Relaxed surfaces of Cd2InBO5 (Pbam)

Miller indices refer to the conventional cell with roughly a = 9.9 Å, b = 13.3 Å, c = 3.4 Å. A slab's termination, or an adsorbate's site, needn't be the most stable one. Unless it was free, the lattice is the bulk crystal's, which may come from another functional.

A (201) slab (16 B, 32 Cd, 16 In and 80 O atoms), relaxed in r2SCAN:
144
Lattice="12.1908 0 0 0 13.0265 0 0 0 25.4958" pbc="T T F"
Cd 3.131 0.236 7.612
O 4.486 1.849 7.805
O 10.984 3.91 7.944
O 1.381 8.253 7.888
O 7.571 11.254 7.921
O 1.301 1.252 8.009
O 7.44 5.293 7.974
O 4.798 9.49 8.141
O 4.885 7.099 8.197
O 10.946 10.092 8.156
O 11.015 12.516 8.284
Cd 8.816 3.798 8.491
Cd 2.661 6.726 8.522
B 5.471 8.316 8.477
Cd 8.738 9.601 8.544
B 11.589 11.273 8.499
B 5.612 1.744 8.627
In 11.544 1.769 8.621
In 5.541 5.016 8.605
Cd 2.555 9.884 8.6
Cd 8.792 12.833 8.592
Cd 2.598 2.918 8.731
B 11.947 4.532 8.724
In 11.672 8.065 8.65
In 5.683 11.364 8.703
O 0.014 5.872 8.908
O 6.158 0.517 8.976
O 9.474 1.809 9.139
O 6.162 2.925 9.083
O 3.506 4.803 9.073
O 6.69 8.427 9.136
O 0.647 11.163 9.13
O 3.569 11.81 9.095
O 9.673 7.748 9.225
O 0.556 3.594 9.388
Cd 7.838 6.575 9.736
Cd 1.367 13.023 10.047
O 2.726 1.74 10.7
O 8.864 4.731 10.676
O 5.744 5.41 10.734
O 11.771 1.166 10.764
O 3.009 7.115 10.849
O 11.952 8.297 10.757
O 5.768 11.202 10.806
O 3.018 9.516 10.88
O 9.1 10.07 10.894
O 9.101 12.462 10.932
Cd 0.657 6.396 11.229
B 3.615 8.304 11.238
Cd 6.766 0.035 11.323
In 9.727 1.563 11.317
Cd 6.836 3.601 11.271
In 3.706 5.027 11.291
Cd 6.855 9.434 11.309
B 9.705 11.256 11.289
In 9.928 8.058 11.39
Cd 0.714 10.068 11.405
In 3.762 11.561 11.395
B 3.89 1.761 11.452
Cd 0.728 2.9 11.544
B 10.002 4.749 11.456
O 4.499 0.577 11.837
O 4.444 2.985 11.811
O 10.608 5.941 11.838
O 10.565 3.54 11.858
O 7.747 1.836 11.994
O 1.747 4.721 12.002
O 7.882 7.619 11.985
O 4.79 8.312 11.955
O 10.881 11.196 12.004
O 1.706 11.941 12.015
Cd 6.017 6.514 12.675
Cd 11.885 0.001 12.821
O 10.021 1.106 13.511
O 0.921 1.799 13.541
O 7.022 4.682 13.492
O 4.006 5.428 13.481
O 10.155 8.35 13.502
O 3.965 11.234 13.493
O 7.338 10.053 13.638
O 1.212 7.09 13.659
O 1.268 9.498 13.685
O 7.294 12.455 13.658
B 1.822 8.274 14.044
Cd 4.984 9.413 13.952
B 7.9 11.263 14.04
In 7.974 1.545 14.106
Cd 4.998 3.554 14.091
In 1.95 5.048 14.101
Cd 11.048 2.921 14.187
B 8.198 4.743 14.207
Cd 11.137 6.548 14.173
In 8.175 8.076 14.179
Cd 11.067 10.114 14.225
In 2.006 11.54 14.205
B 2.097 1.79 14.257
Cd 5.055 12.909 14.266
O 2.703 0.602 14.647
O 2.694 3.003 14.615
O 8.803 3.557 14.602
O 8.802 5.949 14.564
O 5.95 1.784 14.739
O 12.135 4.689 14.69
O 6.131 7.679 14.732
O 2.986 8.253 14.796
O 9.039 11.244 14.82
O 12.159 11.923 14.762
Cd 4.345 6.51 15.449
Cd 10.065 0.062 15.76
O 5.156 10.107 16.108
O 8.23 1.235 16.271
O 11.213 1.913 16.359
O 5.065 4.65 16.365
O 2.143 5.297 16.401
O 8.429 8.322 16.357
O 11.741 9.439 16.413
O 2.206 11.316 16.422
O 11.745 7.03 16.52
O 5.698 12.385 16.587
In 6.231 1.552 16.845
In 0.029 4.85 16.793
Cd 3.114 9.431 16.765
B 5.956 11.045 16.772
Cd 3.157 3.37 16.896
Cd 9.11 6.32 16.904
B 0.1 8.257 16.869
In 6.358 8.282 16.875
In 0.171 11.53 16.891
Cd 3.051 0.212 16.974
B 0.24 1.803 17.019
Cd 9.165 3.088 16.952
B 6.313 4.76 16.997
Cd 9.087 10.311 17.005
O 6.888 6.003 17.212
O 0.826 0.586 17.299
O 6.957 3.579 17.34
O 0.914 2.976 17.355
O 4.411 7.765 17.487
O 10.462 11.807 17.522
O 4.331 1.74 17.607
O 10.332 4.741 17.574
O 6.918 10.423 17.552
O 1.226 8.362 17.691
Cd 2.581 6.749 17.884

A (201) slab (16 B, 32 Cd, 16 In and 80 O atoms), relaxed in r2SCAN with the first 60 atoms held:
144
Lattice="12.1908 0 0 0 13.0265 0 0 0 24.7705" pbc="T T F"
O 1.475 1.097 10.694
O 4.539 1.832 10.704
O 10.634 4.681 10.704
O 7.571 5.416 10.694
O 1.515 8.325 10.72
O 7.611 11.215 10.72
O 4.816 7.1 10.884
O 4.801 9.502 10.874
O 10.897 10.038 10.874
O 10.912 12.44 10.884
In 11.588 1.524 11.321
In 5.492 4.989 11.321
B 5.403 8.304 11.263
B 11.498 11.236 11.263
Cd 8.598 0 11.358
Cd 2.51 2.926 11.363
Cd 8.606 3.587 11.363
Cd 2.503 6.513 11.358
In 11.704 8.038 11.396
Cd 8.59 9.44 11.353
Cd 2.495 10.1 11.353
In 5.608 11.502 11.396
B 5.698 1.79 11.454
B 11.793 4.723 11.454
O 6.284 0.586 11.833
O 6.299 2.989 11.843
O 0.204 3.525 11.843
O 0.189 5.927 11.833
O 9.585 1.811 11.997
O 3.49 4.702 11.997
O 9.626 7.61 12.023
O 6.562 8.345 12.012
O 0.467 11.194 12.012
O 3.53 11.929 12.023
Cd 1.605 0 12.748
Cd 7.7 6.513 12.748
O 11.87 1.097 13.473
O 2.742 1.832 13.483
O 8.838 4.681 13.483
O 5.774 5.416 13.473
O 11.91 8.325 13.499
O 5.815 11.215 13.499
O 3.02 7.1 13.663
O 3.005 9.502 13.653
O 9.101 10.038 13.653
O 9.116 12.44 13.663
B 3.607 8.304 14.042
B 9.702 11.236 14.042
Cd 6.802 0 14.137
In 9.792 1.524 14.1
Cd 0.714 2.926 14.142
Cd 6.81 3.587 14.142
In 3.696 4.989 14.1
Cd 0.706 6.513 14.137
Cd 6.794 9.44 14.132
Cd 0.699 10.1 14.132
B 3.901 1.79 14.233
B 9.997 4.723 14.233
In 9.907 8.038 14.175
In 3.812 11.502 14.175
Cd 5.069 0.242 7.483
Cd 11.165 6.272 7.483
O 6.308 1.941 7.798
O 0.212 4.573 7.798
O 3.267 8.297 7.833
O 9.362 11.242 7.833
O 3.209 1.178 7.994
O 9.304 5.335 7.994
O 6.648 9.471 8.132
O 0.553 10.068 8.132
O 6.694 7.079 8.161
O 0.598 12.461 8.161
B 7.471 1.799 8.536
B 1.376 4.715 8.536
B 7.307 8.291 8.454
B 1.211 11.249 8.454
In 1.225 1.467 8.599
In 7.321 5.046 8.599
Cd 4.436 6.718 8.586
In 1.391 8.144 8.641
Cd 10.512 9.627 8.579
Cd 4.417 9.913 8.579
In 7.487 11.396 8.641
Cd 10.531 12.822 8.586
Cd 4.291 2.95 8.686
Cd 10.386 3.563 8.686
O 8.032 0.577 8.862
O 8.087 2.99 8.948
O 1.992 3.524 8.948
O 1.936 5.936 8.862
O 11.379 1.742 9.086
O 5.283 4.771 9.086
O 11.484 7.697 9.072
O 8.534 8.362 9.1
O 2.439 11.178 9.1
O 5.389 11.843 9.072
Cd 9.47 6.544 10.058
Cd 3.375 12.995 10.058
O 4.492 0.575 14.571
O 4.525 2.973 14.57
O 10.62 3.54 14.57
O 10.588 5.939 14.571
O 7.788 1.811 14.658
O 1.693 4.702 14.658
O 7.889 7.612 14.681
O 1.794 11.928 14.681
O 4.776 8.331 14.755
O 10.871 11.209 14.755
Cd 11.859 0.028 15.786
Cd 5.764 6.485 15.786
O 10.033 1.221 16.223
O 3.937 5.293 16.223
O 0.827 1.88 16.286
O 6.923 4.633 16.286
O 1.177 9.464 16.289
O 7.272 10.075 16.289
O 1.161 7.057 16.406
O 10.145 8.341 16.38
O 4.049 11.199 16.38
O 7.256 12.483 16.406
B 1.775 8.283 16.732
B 7.871 11.257 16.732
In 8.01 1.545 16.798
In 1.915 4.968 16.798
In 8.116 8.035 16.83
In 2.02 11.505 16.83
Cd 4.908 0.158 16.918
B 2.064 1.805 16.932
Cd 11.02 3.073 16.937
Cd 4.925 3.441 16.937
B 8.159 4.708 16.932
Cd 11.003 6.356 16.918
Cd 4.836 9.231 16.982
Cd 10.931 10.309 16.982
O 2.681 0.59 17.171
O 8.777 5.923 17.171
O 2.698 2.992 17.272
O 8.794 3.522 17.272
O 6.105 1.787 17.535
O 0.01 4.726 17.535
O 6.249 7.735 17.514
O 2.901 8.328 17.46
O 8.996 11.211 17.46
O 0.154 11.805 17.514
